Relaxed structures: P3121 Se(10-10) on I-4 BAsO4(100)

4 cells of Se(10-10) on 3 of BAsO4(100), with [1-210] along [010]; the film is strained by +3.1% and +1.4% in the plane and −1.8% along its normal. The learned potential PET-MAD placed the film on the substrate, for up to three pairs of terminations. DFT then relaxed up to 6 Å on each side of the interface, with the rest of the substrate held and the rest of the film rigid, and the same atoms of each slab alone.

The interface (As27B27O108Se72), relaxed in r2SCAN+rVV10:
234
Lattice="4.4472 0 0 0 20.4138 0 0 0 56" pbc="T T F"
O 2.957 4.058 6.656
O 2.957 10.863 6.656
O 2.957 17.668 6.656
O 0.923 5.933 7.348
O 0.923 12.737 7.348
O 0.923 19.542 7.348
As 2.28 4.945 7.795
As 2.28 11.75 7.795
As 2.28 18.555 7.795
B 0.138 6.535 8.291
B 0.138 13.34 8.291
B 0.138 20.144 8.291
O 3.295 6.198 8.54
O 3.295 13.003 8.54
O 3.295 19.807 8.54
O 0.7 0.785 9
O 0.7 7.59 9
O 0.7 14.394 9
O 1.547 4.258 9.195
O 1.547 11.063 9.195
O 1.547 17.868 9.195
O 3.2 2.603 9.476
O 3.2 9.407 9.476
O 3.2 16.212 9.476
As 4.418 1.728 10.227
B 2.213 3.441 10.179
As 4.418 8.532 10.227
B 2.213 10.245 10.179
As 4.418 15.337 10.227
B 2.213 17.05 10.179
O 1.208 2.638 10.91
O 1.208 9.442 10.91
O 1.208 16.247 10.91
O 2.947 4.206 11.203
O 2.947 11.011 11.203
O 2.947 17.816 11.203
O 3.715 0.8 11.445
O 3.715 7.605 11.445
O 3.715 14.409 11.445
O 0.993 6.006 11.711
O 0.993 12.811 11.711
O 0.993 19.615 11.711
B 0 0 12.437
As 2.224 5.103 12.437
B 0 6.805 12.437
As 2.224 11.908 12.437
B 0 13.609 12.437
As 2.224 18.713 12.437
O 3.455 6.006 13.171
O 3.455 12.811 13.171
O 3.455 19.616 13.171
O 0.734 0.798 13.429
O 0.734 7.603 13.429
O 0.734 14.407 13.429
O 1.49 4.2 13.669
O 1.49 11.005 13.669
O 1.49 17.81 13.669
O 3.216 2.604 13.927
O 3.216 9.409 13.927
O 3.216 16.213 13.927
As 0 1.701 14.661
B 2.224 3.402 14.661
As 0 8.506 14.661
B 2.224 10.207 14.661
As 0 15.31 14.661
B 2.224 17.012 14.661
O 1.232 2.604 15.394
O 1.232 9.409 15.394
O 1.232 16.213 15.394
O 2.957 4.2 15.653
O 2.957 11.005 15.653
O 2.957 17.81 15.653
O 3.714 0.798 15.892
O 3.714 7.603 15.892
O 3.714 14.407 15.892
O 0.992 6.006 16.151
O 0.992 12.811 16.151
O 0.992 19.616 16.151
B 0 0 16.884
As 2.224 5.103 16.884
B 0 6.805 16.884
As 2.224 11.908 16.884
B 0 13.609 16.884
As 2.224 18.713 16.884
O 3.455 6.006 17.618
O 3.455 12.811 17.618
O 3.455 19.616 17.618
O 0.734 0.798 17.876
O 0.734 7.603 17.876
O 0.734 14.407 17.876
O 1.49 4.2 18.116
O 1.49 11.005 18.116
O 1.49 17.81 18.116
O 3.216 2.604 18.374
O 3.216 9.409 18.374
O 3.216 16.213 18.374
As 0 1.701 19.108
B 2.224 3.402 19.108
As 0 8.506 19.108
B 2.224 10.207 19.108
As 0 15.31 19.108
B 2.224 17.012 19.108
O 1.232 2.604 19.842
O 1.232 9.409 19.842
O 1.232 16.213 19.842
O 2.957 4.2 20.1
O 2.957 11.005 20.1
O 2.957 17.81 20.1
O 3.714 0.798 20.34
O 3.714 7.603 20.34
O 3.714 14.407 20.34
O 0.992 6.006 20.598
O 0.992 12.811 20.598
O 0.992 19.616 20.598
As 2.223 5.104 21.322
B 4.445 6.802 21.325
As 2.219 11.904 21.327
B 4.441 13.602 21.325
As 2.218 18.709 21.324
B 4.442 20.407 21.325
O 3.451 6.006 22.052
O 3.449 12.805 22.051
O 3.447 19.61 22.052
O 0.731 0.785 22.325
O 0.734 7.602 22.318
O 0.726 14.395 22.324
O 1.494 4.192 22.536
O 1.482 17.795 22.533
O 1.496 11 22.552
O 3.235 2.611 22.826
O 3.217 16.213 22.834
O 3.242 9.433 22.861
As 0.033 1.728 23.532
As 0.041 8.533 23.537
As 0.013 15.324 23.533
B 2.243 3.434 23.56
B 2.237 10.249 23.593
B 2.218 17.032 23.563
O 1.252 2.609 24.276
O 1.253 9.409 24.291
O 1.226 16.209 24.274
O 2.942 4.269 24.498
O 2.892 17.861 24.523
O 2.898 11.077 24.559
O 3.745 0.807 24.77
O 3.795 7.583 24.774
O 3.738 14.398 24.772
O 1.275 6.279 25.217
O 1.182 13.055 25.22
O 1.152 19.826 25.189
B 4.417 6.552 25.472
B 4.331 13.358 25.485
B 4.307 20.149 25.459
As 2.262 4.978 25.914
As 2.154 18.557 25.917
As 2.174 11.784 25.961
O 3.659 5.881 26.388
O 3.558 12.718 26.411
O 3.518 19.515 26.377
O 1.591 4.046 27.02
O 1.473 17.637 27.03
O 1.479 10.896 27.09
Se 0.111 8.899 29.034
Se 0.405 14.083 29.156
Se 0.037 3.789 29.339
Se 0.421 19.252 29.412
Se 3.406 12.369 29.932
Se 3.144 7.252 29.961
Se 3.444 17.456 30.019
Se 3.095 2.081 30.194
Se 0.369 10.602 30.692
Se 0.151 5.571 30.9
Se 0.456 15.755 30.855
Se 0.207 0.483 31.099
Se 2.527 3.888 32.867
Se 2.589 8.993 32.865
Se 2.616 14.091 32.863
Se 2.545 19.183 32.863
Se 1.131 12.389 33.638
Se 1.122 7.305 33.696
Se 1.083 17.48 33.7
Se 1.089 2.199 33.773
Se 2.578 0.502 34.53
Se 2.578 5.605 34.53
Se 2.578 10.709 34.53
Se 2.578 15.812 34.53
Se 0.356 3.899 36.527
Se 0.356 9.003 36.527
Se 0.356 14.106 36.527
Se 0.356 19.21 36.527
Se 3.333 2.203 37.367
Se 3.333 7.307 37.367
Se 3.333 12.41 37.367
Se 3.333 17.513 37.367
Se 0.354 0.502 38.196
Se 0.354 5.605 38.196
Se 0.354 10.709 38.196
Se 0.354 15.812 38.196
Se 2.58 3.899 40.192
Se 2.58 9.003 40.192
Se 2.58 14.106 40.192
Se 2.58 19.21 40.192
Se 1.109 2.203 41.032
Se 1.109 7.307 41.032
Se 1.109 12.41 41.032
Se 1.109 17.513 41.032
Se 2.578 0.502 41.861
Se 2.578 5.605 41.861
Se 2.578 10.709 41.861
Se 2.578 15.812 41.861
Se 0.356 3.899 43.858
Se 0.356 9.003 43.858
Se 0.356 14.106 43.858
Se 0.356 19.21 43.858
Se 3.333 2.203 44.697
Se 3.333 7.307 44.697
Se 3.333 12.41 44.697
Se 3.333 17.513 44.697
Se 0.325 0.499 45.518
Se 0.325 5.603 45.518
Se 0.325 10.706 45.518
Se 0.325 15.81 45.518
Se 2.551 3.894 47.632
Se 2.551 8.998 47.632
Se 2.551 14.101 47.632
Se 2.551 19.204 47.632
Se 1.113 2.217 48.531
Se 1.113 7.321 48.531
Se 1.113 12.424 48.531
Se 1.113 17.527 48.531
Se 2.507 0.488 49.302
Se 2.507 5.591 49.302
Se 2.507 10.695 49.302
Se 2.507 15.798 49.302

The strained slab of P3121 Se(10-10) alone (Se72), relaxed in r2SCAN+rVV10:
72
Lattice="4.4472 0 0 0 20.4138 0 0 0 33.6" pbc="T T F"
Se 0.41 3.858 6.745
Se 0.41 8.961 6.745
Se 0.41 14.064 6.745
Se 0.409 19.168 6.745
Se 3.44 2.146 7.557
Se 3.441 7.25 7.557
Se 3.441 12.353 7.557
Se 3.44 17.456 7.557
Se 0.451 0.443 8.414
Se 0.452 5.546 8.415
Se 0.452 10.65 8.415
Se 0.451 15.753 8.415
Se 2.683 3.85 10.465
Se 2.683 8.954 10.465
Se 2.684 14.057 10.465
Se 2.683 19.16 10.465
Se 1.218 2.155 11.295
Se 1.217 7.259 11.295
Se 1.217 12.362 11.295
Se 1.217 17.465 11.295
Se 2.682 0.462 12.14
Se 2.682 5.565 12.14
Se 2.682 10.669 12.14
Se 2.682 15.772 12.14
Se 0.461 3.86 14.137
Se 0.461 8.963 14.137
Se 0.461 14.067 14.137
Se 0.461 19.17 14.137
Se 3.437 2.163 14.976
Se 3.437 7.267 14.976
Se 3.437 12.37 14.976
Se 3.437 17.474 14.976
Se 0.459 0.462 15.805
Se 0.459 5.565 15.805
Se 0.459 10.669 15.805
Se 0.459 15.772 15.805
Se 2.684 3.86 17.802
Se 2.684 8.963 17.802
Se 2.684 14.067 17.802
Se 2.684 19.17 17.802
Se 1.214 2.163 18.642
Se 1.214 7.267 18.642
Se 1.214 12.37 18.642
Se 1.214 17.474 18.642
Se 2.682 0.462 19.471
Se 2.682 5.565 19.471
Se 2.682 10.669 19.471
Se 2.682 15.772 19.471
Se 0.461 3.86 21.467
Se 0.461 8.963 21.467
Se 0.461 14.067 21.467
Se 0.461 19.17 21.467
Se 3.437 2.163 22.307
Se 3.437 7.267 22.307
Se 3.437 12.37 22.307
Se 3.437 17.474 22.307
Se 0.43 0.46 23.128
Se 0.43 5.563 23.128
Se 0.43 10.666 23.128
Se 0.43 15.77 23.128
Se 2.655 3.854 25.242
Se 2.655 8.958 25.242
Se 2.655 14.061 25.242
Se 2.655 19.165 25.242
Se 1.218 2.177 26.14
Se 1.218 7.281 26.14
Se 1.218 12.384 26.14
Se 1.218 17.488 26.14
Se 2.612 0.448 26.912
Se 2.612 5.551 26.912
Se 2.612 10.655 26.912
Se 2.612 15.758 26.912
